Relaxed surfaces of Ag2CdGeSeTe3 (P1)

Miller indices refer to the conventional cell with roughly a = 6.3 Å, b = 6.3 Å, c = 7.5 Å, alpha = 114.9°, beta = 114.9°, gamma = 90.0°. A slab's termination, or an adsorbate's site, needn't be the most stable one. Unless it was free, the lattice is the bulk crystal's, which may come from another functional.

A (100) slab (6 Ag, 3 Cd, 3 Ge, 3 Se and 9 Te atoms), relaxed in r2SCAN+rVV10 with the first 10 atoms held:
24
Lattice="6.2886 0 0 -3.0501 6.8278 0 0 0 30.4508" pbc="T T F"
Te 1.48 6.106 12.032
Ag 3.146 4.014 12.81
Te 1.62 1.859 13.68
Ag 0.046 6.45 14.379
Se -1.432 4.381 14.915
Ge -0.019 2.558 15.575
Te 4.82 0.524 16.305
Cd 3.386 5.151 16.972
Te 1.444 3.21 17.641
Ag 3.11 1.118 18.419
Te 1.052 4.76 7.657
Ag 3.182 6.114 8.379
Ag 2.794 3.193 8.997
Se 1.814 0.628 9.346
Ge 0.046 5.484 9.946
Te -1.441 3.457 10.691
Cd 0.179 1.219 11.389
Te -1.465 5.783 19.269
Ag 0.239 3.752 20.171
Se 4.995 1.614 20.278
Ge 3.223 6.579 21.198
Cd 2.965 2.207 21.776
Te 1.77 4.677 22.184
Te 1.384 0.464 23.185

A (100) slab (12 Ag, 6 Cd, 6 Ge, 6 Se and 18 Te atoms), relaxed in r2SCAN+rVV10 with the first 22 atoms held:
48
Lattice="6.2886 0 0 0.1885 13.6555 0 0 0 31.2288" pbc="T T F"
Te 1.48 6.106 12.032
Te 4.719 12.934 12.032
Ag 3.146 4.014 12.81
Ag 6.385 10.842 12.81
Te 1.62 1.859 13.68
Te 4.859 8.687 13.68
Ag 6.335 6.45 14.379
Ag 3.285 13.277 14.379
Se 4.857 4.381 14.915
Se 1.807 11.209 14.915
Ge 6.27 2.558 15.575
Ge 3.22 9.386 15.575
Te 4.82 0.524 16.305
Te 1.77 7.352 16.305
Cd 3.386 5.151 16.972
Cd 0.336 11.979 16.972
Te 1.444 3.21 17.641
Te 4.683 10.038 17.641
Ag 3.11 1.118 18.419
Ag 6.349 7.946 18.419
Te 4.823 5.791 19.289
Te 1.773 12.619 19.289
Te 1.239 4.863 7.752
Te 4.36 11.478 7.787
Ag 6.452 12.884 8.474
Ag 2.808 3.214 9.092
Se 4.891 7.306 9.247
Ag 5.935 9.702 9.167
Se 1.861 0.6 9.366
Ge 6.355 5.53 9.858
Ge 3.249 12.248 9.979
Te 4.891 3.498 10.745
Te 1.785 10.223 10.739
Cd 0.153 1.249 11.299
Cd 3.441 7.968 11.289
Ag 0.272 3.761 20.102
Ag 3.577 10.655 20.146
Se 2.059 8.445 20.234
Se 4.912 1.663 20.332
Ge 6.385 13.436 21.139
Ge 3.207 6.543 21.193
Cd 6.164 8.553 21.507
Cd 2.849 2.333 21.717
Te 1.648 4.752 22.229
Te 5.368 11.255 22.203
Ag 2.934 12.29 22.378
Te 1.22 0.625 23.229
Te 4.521 7.321 23.243

A (010) slab (6 Ag, 3 Cd, 3 Ge, 3 Se and 9 Te atoms), relaxed in r2SCAN+rVV10 with the first 10 atoms held:
24
Lattice="6.313 0 0 3.1145 6.7986 0 0 0 30.3938" pbc="T T F"
Ag 6.221 2.756 11.97
Te 4.605 4.859 12.812
Cd 3.084 0.266 13.518
Se 1.601 2.379 14.089
Ge 3.016 4.195 14.762
Te 7.956 6.262 15.545
Ag 6.481 1.621 16.119
Te 4.544 3.497 16.765
Ag 6.186 5.593 17.582
Te 1.455 0.898 18.424
Te 4.527 1.999 7.156
Se 4.775 6.411 8.382
Cd 5.816 4.012 8.499
Ge 3.107 1.334 9.14
Te 1.749 3.419 10.025
Ag 3.397 5.627 10.405
Te 4.608 0.634 11.197
Cd 3.118 3.051 19.134
Se 7.917 5.204 19.633
Ge 6.186 0.224 20.376
Te 4.953 2.403 21.204
Ag 6.001 5.056 21.263
Ag 2.907 1.032 22.138
Te 4.002 6.212 22.642

A (10-1) slab (6 Ag, 3 Cd, 3 Ge, 3 Se and 9 Te atoms), relaxed in r2SCAN+rVV10 with the first 11 atoms held:
24
Lattice="6.2886 0 0 -3.086 6.8504 0 0 0 30.2655" pbc="T T F"
Ag -0.092 2.961 11.883
Se 1.618 4.896 12.791
Cd 3.234 0.173 13.341
Te 4.67 2.437 14.147
Ge 3.031 4.391 14.663
Te -1.794 6.457 15.315
Ag -0.142 1.726 16.381
Te 1.581 3.821 16.747
Ag -0.128 5.893 17.474
Se 4.668 0.977 18.382
Cd 3.198 3.104 18.932
Se 1.621 2.141 7.344
Te 1.527 6.579 8.247
Cd 0.377 4.078 8.487
Ge 2.978 1.528 9.105
Te 4.367 3.617 9.949
Ag 2.774 5.835 10.546
Te 1.561 0.826 11.205
Te -1.698 5.434 19.694
Ge -0.23 0.547 20.289
Te 1.159 2.698 20.896
Ag 0.228 5.288 21.53
Ag 3.051 1.3 22.054
Te 2.117 6.78 22.693

A (01-1) slab (6 Ag, 3 Cd, 3 Ge, 3 Se and 9 Te atoms), relaxed in r2SCAN+rVV10 with the first 11 atoms held:
24
Lattice="6.313 0 0 3.1503 6.8689 0 0 0 30.4352" pbc="T T F"
Cd 6.235 1.191 11.613
Te 4.829 5.941 12.126
Ag 3.059 3.891 12.754
Se 4.751 1.943 13.668
Ag 6.468 6.717 14.22
Te 7.756 4.416 14.958
Ge 6.166 2.44 15.541
Te 1.381 0.401 16.125
Cd 3.036 5.111 17.168
Te 4.793 2.992 17.681
Ag 3.023 0.943 18.309
Se 5.301 4.817 7.863
Ag 3.313 6.202 8.399
Ag 3.558 3.328 8.976
Te 4.484 0.691 9.403
Ge 6.22 5.425 9.981
Te 7.742 3.38 10.583
Se 7.871 5.847 19.201
Ag 6.187 3.971 19.916
Te 1.226 1.566 20.305
Ge 2.943 6.38 21.127
Cd 3.394 2.066 21.911
Te 4.565 4.566 21.992
Te 4.749 0.072 23.185
